Relaxed structures from a DFT study of CF2 adsorbed on amorphous HfO2 with 6.7 F per nm²

They can include metastable forms and reference structures, such as a clean host or a free molecule. Learned potentials proposed many of the starting structures, and made any amorphous part.

A slab (CF10H6Hf28O55), relaxed in r2SCAN+rVV10 with the first 49 atoms held:
100
Lattice="11.0452 0 0 -0.3012 10.8186 0 0 0 30" pbc="T T F"
H 3.936 6.808 5
O 4.146 7.473 5.655
H 0.503 1.544 6.021
H 2.618 3.776 6.006
O 1.034 0.885 6.479
O 1.971 3.436 6.627
H 6.892 8.544 6.691
O 1.544 9.102 6.869
O 9.528 8.735 7.066
Hf 3.057 7.979 7.209
H 4.377 10.627 7.22
O 2.018 6.307 7.3
O 4.565 9.685 7.311
O 6.901 8.257 7.61
Hf -0.088 9.996 7.559
O 10.165 4.413 7.75
Hf 2.333 1.742 7.914
O 4.261 1.958 7.916
Hf 1.026 4.792 7.981
H 6.879 6.044 7.958
O 9.872 0.572 8.287
O 6.962 5.309 8.578
O 7.571 2.533 8.751
Hf 8.725 8.243 8.782
O 1.72 0.124 8.932
Hf 5.617 9.168 9.042
O 1.548 3.061 9.13
Hf 8.717 4.309 9.109
O 3.958 7.954 9.117
Hf 5.618 2.347 9.356
O 9.403 6.454 9.389
O 10.53 9.066 9.431
O 5.564 0.263 9.567
Hf 8.797 1.012 9.78
O 7.66 9.826 9.836
O 0.983 5.385 9.872
O 5.046 4.194 9.951
O 6.887 7.56 9.973
O 9.74 2.813 10.215
Hf 6.206 5.764 10.69
O 1.466 8.172 10.661
Hf 0.733 10.249 10.7
Hf -0.152 6.857 10.828
Hf 0.517 3.438 10.92
O 7.726 4.499 10.956
O 4.279 2.079 11.061
O 6.846 1.814 11.203
Hf 3.387 7.977 11.179
O 5.192 9.052 11.168
O 9.972 0.208 11.258
O 4.2 6.141 11.341
O 1.012 1.499 11.443
Hf 5.192 0.326 11.628
O 10.286 5.046 11.592
O 2.773 10.177 11.559
Hf 4.041 3.972 11.835
O 9.384 8.12 11.811
Hf 7.374 8.682 11.754
O 2.072 4.094 12.134
O 6.816 6.809 12.402
O 6.739 10.469 12.463
Hf 7.413 3.171 12.593
O 5.774 4.33 12.702
O 0.436 9.899 12.721
O 0.382 6.884 12.915
Hf 10.714 1.084 13.021
O 0.027 3.195 13.244
O 3.022 8.122 13.238
O 8.806 1.755 13.302
O 4.476 0.065 13.5
Hf 10.268 5.151 13.573
O 8.315 4.72 13.702
Hf 2.277 10.003 13.712
O 3.723 2.689 13.819
Hf 10.124 8.573 13.754
O 7.77 8.647 13.915
O 6.449 1.856 13.962
O 3.349 5.334 14.078
Hf 7.819 0.157 14.157
Hf 1.959 3.646 14.217
O 1.386 0.887 14.348
Hf 7.391 6.532 14.256
O 9.49 10.444 14.276
Hf 1.934 6.879 14.423
O 9.401 6.815 14.598
O 0.97 8.625 14.842
Hf 4.788 1.455 14.934
O 0.793 5.209 14.867
F 5.463 6.995 14.97
C 1.181 1.824 15.372
F 10.782 1.833 15.501
F 6.623 5.093 15.6
F 3.193 10.754 15.628
F 6.46 0.079 15.698
Hf 4.525 5.206 15.821
F 5.13 3.151 16.114
F 3.058 6.8 16.124
F 2.854 4.024 16.166
F 1.585 1.326 16.553
F 4.762 5.624 17.647

A slab (CF10H6Hf28O55), relaxed in r2SCAN+rVV10 with the first 49 atoms held:
100
Lattice="11.0452 0 0 -0.3012 10.8186 0 0 0 30" pbc="T T F"
H 3.936 6.808 5
O 4.146 7.473 5.655
H 0.503 1.544 6.021
H 2.618 3.776 6.006
O 1.034 0.885 6.479
O 1.971 3.436 6.627
H 6.892 8.544 6.691
O 1.544 9.102 6.869
O 9.528 8.735 7.066
Hf 3.057 7.979 7.209
H 4.377 10.627 7.22
O 2.018 6.307 7.3
O 4.565 9.685 7.311
O 6.901 8.257 7.61
Hf -0.088 9.996 7.559
O 10.165 4.413 7.75
Hf 2.333 1.742 7.914
O 4.261 1.958 7.916
Hf 1.026 4.792 7.981
H 6.879 6.044 7.958
O 9.872 0.572 8.287
O 6.962 5.309 8.578
O 7.571 2.533 8.751
Hf 8.725 8.243 8.782
O 1.72 0.124 8.932
Hf 5.617 9.168 9.042
O 1.548 3.061 9.13
Hf 8.717 4.309 9.109
O 3.958 7.954 9.117
Hf 5.618 2.347 9.356
O 9.403 6.454 9.389
O 10.53 9.066 9.431
O 5.564 0.263 9.567
Hf 8.797 1.012 9.78
O 7.66 9.826 9.836
O 0.983 5.385 9.872
O 5.046 4.194 9.951
O 6.887 7.56 9.973
O 9.74 2.813 10.215
Hf 6.206 5.764 10.69
O 1.466 8.172 10.661
Hf 0.733 10.249 10.7
Hf -0.152 6.857 10.828
Hf 0.517 3.438 10.92
O 7.726 4.499 10.956
O 4.279 2.079 11.061
O 6.846 1.814 11.203
Hf 3.387 7.977 11.179
O 5.192 9.052 11.168
O 9.926 0.183 11.284
O 0.97 1.493 11.345
O 4.175 6.141 11.356
O 10.307 5.042 11.613
O 2.747 10.189 11.584
Hf 5.162 0.317 11.658
Hf 4.035 3.961 11.814
O 9.411 8.081 11.785
Hf 7.421 8.711 11.762
O 2.045 4.101 12.186
O 6.847 6.846 12.392
Hf 7.386 3.19 12.598
O 5.778 4.404 12.648
O 6.67 10.437 12.614
O 0.366 9.907 12.762
Hf 10.741 1.087 12.962
O 0.402 6.855 12.965
O -0.05 3.132 13.223
O 3.004 8.076 13.224
O 8.769 1.752 13.344
O 4.411 0.143 13.548
O 3.79 2.742 13.536
Hf 10.311 5.107 13.597
O 8.319 4.72 13.728
Hf 10.177 8.5 13.841
Hf 2.211 10.091 13.755
O 7.96 8.634 13.866
O 1.523 1.185 14.014
O 6.383 1.947 13.994
Hf 1.921 3.289 14.119
Hf 7.508 6.593 14.233
Hf 7.658 0.335 14.285
O 3.355 5.167 14.383
Hf 1.968 6.825 14.402
O 9.547 10.716 14.523
O 9.499 6.736 14.648
O 0.876 5 14.83
F 5.526 7.138 14.817
O 1.044 8.594 14.861
Hf 4.57 1.601 14.955
F 3.288 0.011 15.634
C 9.609 9.85 15.617
F 6.142 0.308 15.755
F 5.194 3.492 15.817
Hf 4.674 5.488 15.8
F 2.849 2.624 15.871
F 6.799 5.495 15.877
F 3.209 7.044 16.056
F 8.19 10.084 16.127
F 10.332 10.412 16.58
F 4.263 5.285 17.632

A slab (CF10H6Hf28O55), relaxed in r2SCAN+rVV10 with the first 49 atoms held:
100
Lattice="11.0452 0 0 -0.3012 10.8186 0 0 0 30" pbc="T T F"
H 3.936 6.808 5
O 4.146 7.473 5.655
H 0.503 1.544 6.021
H 2.618 3.776 6.006
O 1.034 0.885 6.479
O 1.971 3.436 6.627
H 6.892 8.544 6.691
O 1.544 9.102 6.869
O 9.528 8.735 7.066
Hf 3.057 7.979 7.209
H 4.377 10.627 7.22
O 2.018 6.307 7.3
O 4.565 9.685 7.311
O 6.901 8.257 7.61
Hf -0.088 9.996 7.559
O 10.165 4.413 7.75
Hf 2.333 1.742 7.914
O 4.261 1.958 7.916
Hf 1.026 4.792 7.981
H 6.879 6.044 7.958
O 9.872 0.572 8.287
O 6.962 5.309 8.578
O 7.571 2.533 8.751
Hf 8.725 8.243 8.782
O 1.72 0.124 8.932
Hf 5.617 9.168 9.042
O 1.548 3.061 9.13
Hf 8.717 4.309 9.109
O 3.958 7.954 9.117
Hf 5.618 2.347 9.356
O 9.403 6.454 9.389
O 10.53 9.066 9.431
O 5.564 0.263 9.567
Hf 8.797 1.012 9.78
O 7.66 9.826 9.836
O 0.983 5.385 9.872
O 5.046 4.194 9.951
O 6.887 7.56 9.973
O 9.74 2.813 10.215
Hf 6.206 5.764 10.69
O 1.466 8.172 10.661
Hf 0.733 10.249 10.7
Hf -0.152 6.857 10.828
Hf 0.517 3.438 10.92
O 7.726 4.499 10.956
O 4.279 2.079 11.061
O 6.846 1.814 11.203
Hf 3.387 7.977 11.179
O 5.192 9.052 11.168
O 9.981 0.164 11.245
O 1.005 1.478 11.335
O 4.177 6.159 11.373
Hf 5.195 0.339 11.629
O 10.328 5.078 11.639
O 2.806 10.207 11.561
O 9.361 8.091 11.72
Hf 7.354 8.698 11.726
Hf 4.055 3.955 11.81
O 2.08 4.101 12.169
O 6.854 6.822 12.359
O 6.718 10.476 12.502
Hf 7.42 3.199 12.59
O 5.794 4.427 12.646
O 0.436 9.847 12.794
Hf 10.745 1.044 12.976
O -0.038 3.114 13.144
O 0.386 6.924 13.088
O 8.819 1.791 13.267
O 2.849 8.149 13.309
O 4.527 0.208 13.532
O 3.849 2.766 13.542
Hf 10.321 5.144 13.624
Hf 9.945 8.604 13.708
Hf 2.367 10.199 13.683
O 8.33 4.694 13.761
O 7.822 8.634 13.866
O 1.55 1.178 14.018
O 6.481 1.995 14.01
Hf 1.931 3.227 14.085
Hf 7.771 0.301 14.166
Hf 7.467 6.528 14.212
O 9.447 10.54 14.308
O 3.341 5.17 14.493
Hf 1.978 6.693 14.556
O 9.412 6.805 14.595
F 5.52 7.09 14.727
O 0.875 4.852 14.769
Hf 4.713 1.705 14.964
C 0.258 9.039 15.55
O 1.453 9.361 15.452
F 3.577 0.194 15.689
F 6.449 0.245 15.73
F 2.899 2.692 15.848
F 5.272 3.537 15.884
Hf 4.705 5.533 15.882
F 6.817 5.564 15.955
F 3.43 7.159 16.026
F 0.894 6.957 16.134
F -0.241 9.227 16.767
F 4.306 5.344 17.713
